Relaxed surfaces of La3PtCl3 (I4132)

Miller indices refer to the conventional cell with roughly a = 12.1 Å. A slab's termination, or an adsorbate's site, needn't be the most stable one. Unless it was free, the lattice is the bulk crystal's, which may come from another functional.

A (110) slab with H added as an adsorbate (12 Cl, 1 H, 12 La and 4 Pt atoms), relaxed in RPBE with the first 18 atoms held:
29
Lattice="10.7301 0 0 -3.5767 10.1165 0 0 0 24.4951" pbc="T T F"
Cl 7.205 8.65 6.189
Cl 2.48 3.499 6.646
La 0.941 1.081 6.881
Cl -0.797 2.531 8.702
Cl 6.17 5.018 8.769
La 4.196 2.381 8.928
Pt 2.498 0.113 8.971
La 1.039 5.073 9.049
Cl 2.675 7.498 8.993
La -2.623 7.893 8.984
Cl 6.269 1.304 10.832
La 8.123 4.074 10.834
Pt -0.911 6.365 10.905
La 0.674 8.725 10.865
Pt 2.728 3.792 11.09
La 4.425 6.073 11.13
La 1.133 1.429 11.162
Cl 6.294 8.874 11.163
La 0.907 5.21 12.939
La 4.669 2.641 13.002
La 8.054 7.258 13.036
Cl 2.614 7.596 12.982
Pt 6.424 4.945 13.102
Cl 2.786 0.006 13.229
Cl 9.787 2.649 13.247
H 4.674 5.061 13.391
La 7.877 3.771 15.1
Cl -1.049 6.022 15.314
Cl 5.797 2.048 15.771

A (110) slab with H added as an adsorbate (12 Cl, 1 H, 12 La and 4 Pt atoms), relaxed in RPBE with the first 18 atoms held:
29
Lattice="10.7301 0 0 -3.5767 10.1165 0 0 0 24.4951" pbc="T T F"
Cl 7.205 8.65 6.189
Cl 2.48 3.499 6.646
La 0.941 1.081 6.881
Cl -0.797 2.531 8.702
Cl 6.17 5.018 8.769
La 4.196 2.381 8.928
Pt 2.498 0.113 8.971
La 1.039 5.073 9.049
Cl 2.675 7.498 8.993
La -2.623 7.893 8.984
Cl 6.269 1.304 10.832
La 8.123 4.074 10.834
Pt -0.911 6.365 10.905
La 0.674 8.725 10.865
Pt 2.728 3.792 11.09
La 4.425 6.073 11.13
La 1.133 1.429 11.162
Cl 6.294 8.874 11.163
Pt 6.376 4.963 13.035
La 8.047 7.303 13.047
Cl 2.62 7.572 12.989
La 1.044 5.12 13.124
Cl 9.711 2.614 13.154
Cl -0.863 10.061 13.216
La 4.377 2.845 13.325
H 2.552 3.793 14.431
La 7.833 3.786 15.031
Cl -1.151 6.055 15.337
Cl 5.937 1.951 15.825

A (110) slab with H added as an adsorbate (12 Cl, 1 H, 12 La and 4 Pt atoms), relaxed in RPBE with the first 18 atoms held:
29
Lattice="10.7301 0 0 -3.5767 10.1165 0 0 0 24.4951" pbc="T T F"
Cl 7.205 8.65 6.189
Cl 2.48 3.499 6.646
La 0.941 1.081 6.881
Cl -0.797 2.531 8.702
Cl 6.17 5.018 8.769
La 4.196 2.381 8.928
Pt 2.498 0.113 8.971
La 1.039 5.073 9.049
Cl 2.675 7.498 8.993
La -2.623 7.893 8.984
Cl 6.269 1.304 10.832
La 8.123 4.074 10.834
Pt -0.911 6.365 10.905
La 0.674 8.725 10.865
Pt 2.728 3.792 11.09
La 4.425 6.073 11.13
La 1.133 1.429 11.162
Cl 6.294 8.874 11.163
Cl 9.784 2.64 12.911
Pt 6.411 4.987 12.965
La 0.771 5.132 12.975
Cl 2.568 7.487 13.012
La 4.753 2.718 13.061
La 7.963 7.357 13.149
Cl -0.81 10.085 13.213
Cl -0.99 5.788 15.351
H 7.018 7.118 15.368
La 6.994 4.909 15.667
Cl 4.826 3.099 16.006

A (110) slab with OH added as an adsorbate (12 Cl, 1 H, 12 La, 1 O and 4 Pt atoms), relaxed in RPBE with the first 18 atoms held:
30
Lattice="10.7301 0 0 -3.5767 10.1165 0 0 0 24.4951" pbc="T T F"
Cl 7.205 8.65 6.189
Cl 2.48 3.499 6.646
La 0.941 1.081 6.881
Cl -0.797 2.531 8.702
Cl 6.17 5.018 8.769
La 4.196 2.381 8.928
Pt 2.498 0.113 8.971
La 1.039 5.073 9.049
Cl 2.675 7.498 8.993
La -2.623 7.893 8.984
Cl 6.269 1.304 10.832
La 8.123 4.074 10.834
Pt -0.911 6.365 10.905
La 0.674 8.725 10.865
Pt 2.728 3.792 11.09
La 4.425 6.073 11.13
La 1.133 1.429 11.162
Cl 6.294 8.874 11.163
Cl 9.568 2.425 12.918
Pt 6.474 4.971 12.963
La 0.864 5.146 13.025
Cl 2.6 7.507 13.021
La 4.846 2.719 13.055
La 7.951 7.366 13.087
Cl -0.807 10.098 13.204
La 8.194 4 15.126
O -0.159 4.47 15.138
Cl 6.076 2.195 15.741
H 0.043 5.086 15.865
Cl 8.342 6.737 15.924

A (110) slab with OH added as an adsorbate (12 Cl, 1 H, 12 La, 1 O and 4 Pt atoms), relaxed in RPBE with the first 18 atoms held:
30
Lattice="10.7301 0 0 -3.5767 10.1165 0 0 0 24.4951" pbc="T T F"
Cl 7.205 8.65 6.189
Cl 2.48 3.499 6.646
La 0.941 1.081 6.881
Cl -0.797 2.531 8.702
Cl 6.17 5.018 8.769
La 4.196 2.381 8.928
Pt 2.498 0.113 8.971
La 1.039 5.073 9.049
Cl 2.675 7.498 8.993
La -2.623 7.893 8.984
Cl 6.269 1.304 10.832
La 8.123 4.074 10.834
Pt -0.911 6.365 10.905
La 0.674 8.725 10.865
Pt 2.728 3.792 11.09
La 4.425 6.073 11.13
La 1.133 1.429 11.162
Cl 6.294 8.874 11.163
La 4.777 2.663 13.002
Pt 6.406 4.934 13.025
La 0.858 5.182 12.952
Cl 2.619 7.532 12.978
La 8.01 7.26 13.066
Cl -0.933 2.696 13.176
Cl -0.919 10.008 13.204
Cl -0.999 6.055 15.196
Cl 6.069 1.522 15.364
La 7.768 3.804 15.463
O 7.207 4.523 17.367
H 6.894 4.943 18.179

A (110) slab (12 Cl, 12 La and 4 Pt atoms), relaxed in RPBE with the first 18 atoms held:
28
Lattice="10.7301 0 0 -3.5767 10.1165 0 0 0 24.4951" pbc="T T F"
Cl 7.205 8.65 6.189
Cl 2.48 3.499 6.646
La 0.941 1.081 6.881
Cl -0.797 2.531 8.702
Cl 6.17 5.018 8.769
La 4.196 2.381 8.928
Pt 2.498 0.113 8.971
La 1.039 5.073 9.049
Cl 2.675 7.498 8.993
La -2.623 7.893 8.984
Cl 6.269 1.304 10.832
La 8.123 4.074 10.834
Pt -0.911 6.365 10.905
La 0.674 8.725 10.865
Pt 2.728 3.792 11.09
La 4.425 6.073 11.13
La 1.133 1.429 11.162
Cl 6.294 8.874 11.163
La 0.862 5.201 12.946
La 4.736 2.684 13.012
Pt 6.427 4.92 13.022
Cl 2.602 7.55 13.003
La 8 7.278 13.067
Cl -0.901 10.021 13.228
Cl -0.927 2.621 13.282
La 7.857 3.766 15.107
Cl -1.101 6.027 15.342
Cl 5.748 2.092 15.808

A (110) slab with O added as an adsorbate (12 Cl, 12 La, 1 O and 4 Pt atoms), relaxed in RPBE with the first 18 atoms held:
29
Lattice="10.7301 0 0 -3.5767 10.1165 0 0 0 24.4951" pbc="T T F"
Cl 7.205 8.65 6.189
Cl 2.48 3.499 6.646
La 0.941 1.081 6.881
Cl -0.797 2.531 8.702
Cl 6.17 5.018 8.769
La 4.196 2.381 8.928
Pt 2.498 0.113 8.971
La 1.039 5.073 9.049
Cl 2.675 7.498 8.993
La -2.623 7.893 8.984
Cl 6.269 1.304 10.832
La 8.123 4.074 10.834
Pt -0.911 6.365 10.905
La 0.674 8.725 10.865
Pt 2.728 3.792 11.09
La 4.425 6.073 11.13
La 1.133 1.429 11.162
Cl 6.294 8.874 11.163
Cl 9.476 2.366 12.8
Pt 6.424 4.924 12.98
Cl 2.608 7.532 13.03
La 4.817 2.683 13.087
La 0.793 5.239 13.247
La 8.168 7.19 13.176
Cl -0.812 10.04 13.198
O -1.272 5.795 14.439
La 8.433 3.915 15.046
Cl 0.54 3.423 15.584
Cl 6.147 2.236 15.71

A (110) slab with O added as an adsorbate (12 Cl, 12 La, 1 O and 4 Pt atoms), relaxed in RPBE with the first 18 atoms held:
29
Lattice="10.7301 0 0 -3.5767 10.1165 0 0 0 24.4951" pbc="T T F"
Cl 7.205 8.65 6.189
Cl 2.48 3.499 6.646
La 0.941 1.081 6.881
Cl -0.797 2.531 8.702
Cl 6.17 5.018 8.769
La 4.196 2.381 8.928
Pt 2.498 0.113 8.971
La 1.039 5.073 9.049
Cl 2.675 7.498 8.993
La -2.623 7.893 8.984
Cl 6.269 1.304 10.832
La 8.123 4.074 10.834
Pt -0.911 6.365 10.905
La 0.674 8.725 10.865
Pt 2.728 3.792 11.09
La 4.425 6.073 11.13
La 1.133 1.429 11.162
Cl 6.294 8.874 11.163
O 3.364 0.47 12.062
La 4.407 2.163 12.957
Pt 6.308 4.917 12.978
La 0.852 5.198 12.957
Cl 2.61 7.522 13.017
Cl 9.62 2.774 13.066
La 7.981 7.439 13.116
Cl -2.787 10.061 14.109
La 7.631 3.785 14.942
Cl -1.218 5.971 15.286
Cl 5.674 1.957 15.721

A (110) slab with CO added as an adsorbate (1 C, 12 Cl, 12 La, 1 O and 4 Pt atoms), relaxed in RPBE with the first 18 atoms held:
30
Lattice="10.7301 0 0 -3.5767 10.1165 0 0 0 24.4951" pbc="T T F"
Cl 7.205 8.65 6.189
Cl 2.48 3.499 6.646
La 0.941 1.081 6.881
Cl -0.797 2.531 8.702
Cl 6.17 5.018 8.769
La 4.196 2.381 8.928
Pt 2.498 0.113 8.971
La 1.039 5.073 9.049
Cl 2.675 7.498 8.993
La -2.623 7.893 8.984
Cl 6.269 1.304 10.832
La 8.123 4.074 10.834
Pt -0.911 6.365 10.905
La 0.674 8.725 10.865
Pt 2.728 3.792 11.09
La 4.425 6.073 11.13
La 1.133 1.429 11.162
Cl 6.294 8.874 11.163
Cl 2.604 8.035 12.941
La 8.096 7.258 13.029
Cl 9.633 2.476 13.083
C 3.901 4.92 13.139
Pt 6.383 4.935 13.088
La 4.575 2.549 13.185
La 1.434 5.378 13.249
Cl -0.936 10.073 13.269
O 3.344 4.297 14.255
La 7.955 3.761 14.976
Cl -1.017 6.04 15.298
Cl 6.13 1.831 15.746

A (110) slab with CO added as an adsorbate (1 C, 12 Cl, 12 La, 1 O and 4 Pt atoms), relaxed in RPBE with the first 18 atoms held:
30
Lattice="10.7301 0 0 -3.5767 10.1165 0 0 0 24.4951" pbc="T T F"
Cl 7.205 8.65 6.189
Cl 2.48 3.499 6.646
La 0.941 1.081 6.881
Cl -0.797 2.531 8.702
Cl 6.17 5.018 8.769
La 4.196 2.381 8.928
Pt 2.498 0.113 8.971
La 1.039 5.073 9.049
Cl 2.675 7.498 8.993
La -2.623 7.893 8.984
Cl 6.269 1.304 10.832
La 8.123 4.074 10.834
Pt -0.911 6.365 10.905
La 0.674 8.725 10.865
Pt 2.728 3.792 11.09
La 4.425 6.073 11.13
La 1.133 1.429 11.162
Cl 6.294 8.874 11.163
Cl 9.59 2.491 12.905
La 4.811 2.779 12.988
La 0.85 5.145 13.009
Cl 2.593 7.488 13.015
Pt 6.478 4.966 13.089
La 8.016 7.531 13.125
Cl -0.896 10.004 13.235
C 7.202 6.046 14.826
La 8.096 3.631 15.307
Cl 6.077 1.662 15.463
Cl 0.124 4.321 15.736
O 7.17 5.559 16.037

A (110) slab with N added as an adsorbate (12 Cl, 12 La, 1 N and 4 Pt atoms), relaxed in RPBE with the first 18 atoms held:
29
Lattice="10.7301 0 0 -3.5767 10.1165 0 0 0 24.4951" pbc="T T F"
Cl 7.205 8.65 6.189
Cl 2.48 3.499 6.646
La 0.941 1.081 6.881
Cl -0.797 2.531 8.702
Cl 6.17 5.018 8.769
La 4.196 2.381 8.928
Pt 2.498 0.113 8.971
La 1.039 5.073 9.049
Cl 2.675 7.498 8.993
La -2.623 7.893 8.984
Cl 6.269 1.304 10.832
La 8.123 4.074 10.834
Pt -0.911 6.365 10.905
La 0.674 8.725 10.865
Pt 2.728 3.792 11.09
La 4.425 6.073 11.13
La 1.133 1.429 11.162
Cl 6.294 8.874 11.163
Pt 6.469 4.998 12.919
Cl 9.604 2.618 12.995
La 4.785 2.748 12.997
La 0.879 5.15 13.003
Cl 2.648 7.501 13.026
La -2.638 7.576 13.202
Cl -0.777 10.093 13.249
N 7.665 5.956 14.592
La 8.096 4.034 15.33
Cl 5.72 2.399 15.764
Cl 0.2 4.514 15.788

A (110) slab with N added as an adsorbate (12 Cl, 12 La, 1 N and 4 Pt atoms), relaxed in RPBE with the first 18 atoms held:
29
Lattice="10.7301 0 0 -3.5767 10.1165 0 0 0 24.4951" pbc="T T F"
Cl 7.205 8.65 6.189
Cl 2.48 3.499 6.646
La 0.941 1.081 6.881
Cl -0.797 2.531 8.702
Cl 6.17 5.018 8.769
La 4.196 2.381 8.928
Pt 2.498 0.113 8.971
La 1.039 5.073 9.049
Cl 2.675 7.498 8.993
La -2.623 7.893 8.984
Cl 6.269 1.304 10.832
La 8.123 4.074 10.834
Pt -0.911 6.365 10.905
La 0.674 8.725 10.865
Pt 2.728 3.792 11.09
La 4.425 6.073 11.13
La 1.133 1.429 11.162
Cl 6.294 8.874 11.163
N 7.523 3.138 12.961
La 0.993 5.201 12.973
Pt 6.438 5.349 12.974
Cl 2.65 7.605 12.988
La 5.218 2.672 13.103
La -2.62 7.48 13.08
Cl -0.784 10.043 13.192
Cl 0.237 2.681 14.286
La 8.274 3.622 14.895
Cl -1.023 6.238 15.216
Cl 5.982 2.275 15.888

A (110) slab with C added as an adsorbate (1 C, 12 Cl, 12 La and 4 Pt atoms), relaxed in RPBE with the first 18 atoms held:
29
Lattice="10.7301 0 0 -3.5767 10.1165 0 0 0 24.4951" pbc="T T F"
Cl 7.205 8.65 6.189
Cl 2.48 3.499 6.646
La 0.941 1.081 6.881
Cl -0.797 2.531 8.702
Cl 6.17 5.018 8.769
La 4.196 2.381 8.928
Pt 2.498 0.113 8.971
La 1.039 5.073 9.049
Cl 2.675 7.498 8.993
La -2.623 7.893 8.984
Cl 6.269 1.304 10.832
La 8.123 4.074 10.834
Pt -0.911 6.365 10.905
La 0.674 8.725 10.865
Pt 2.728 3.792 11.09
La 4.425 6.073 11.13
La 1.133 1.429 11.162
Cl 6.294 8.874 11.163
C 7.408 3.362 13.046
La 0.931 5.158 12.968
Pt 6.4 5.334 13.032
Cl 2.596 7.563 12.984
La 8.07 7.402 13.091
La 5.15 2.619 13.167
Cl -0.791 10.006 13.175
Cl 0.243 2.516 14.21
La 8.338 3.382 15.05
Cl -1.102 6.045 15.242
Cl 5.949 2.123 15.924

A (110) slab with C added as an adsorbate (1 C, 12 Cl, 12 La and 4 Pt atoms), relaxed in RPBE with the first 18 atoms held:
29
Lattice="10.7301 0 0 -3.5767 10.1165 0 0 0 24.4951" pbc="T T F"
Cl 7.205 8.65 6.189
Cl 2.48 3.499 6.646
La 0.941 1.081 6.881
Cl -0.797 2.531 8.702
Cl 6.17 5.018 8.769
La 4.196 2.381 8.928
Pt 2.498 0.113 8.971
La 1.039 5.073 9.049
Cl 2.675 7.498 8.993
La -2.623 7.893 8.984
Cl 6.269 1.304 10.832
La 8.123 4.074 10.834
Pt -0.911 6.365 10.905
La 0.674 8.725 10.865
Pt 2.728 3.792 11.09
La 4.425 6.073 11.13
La 1.133 1.429 11.162
Cl 6.294 8.874 11.163
Pt 6.346 4.927 12.87
La 0.874 5.195 12.95
La 4.795 2.682 13.026
Cl 2.638 7.545 13.003
Cl 2.807 0.024 13.255
Cl 9.67 2.844 13.308
La -2.546 7.542 13.326
C 7.06 5.915 14.48
La 7.997 4.241 15.53
Cl -0.433 6.086 15.465
Cl 5.876 2.282 15.773
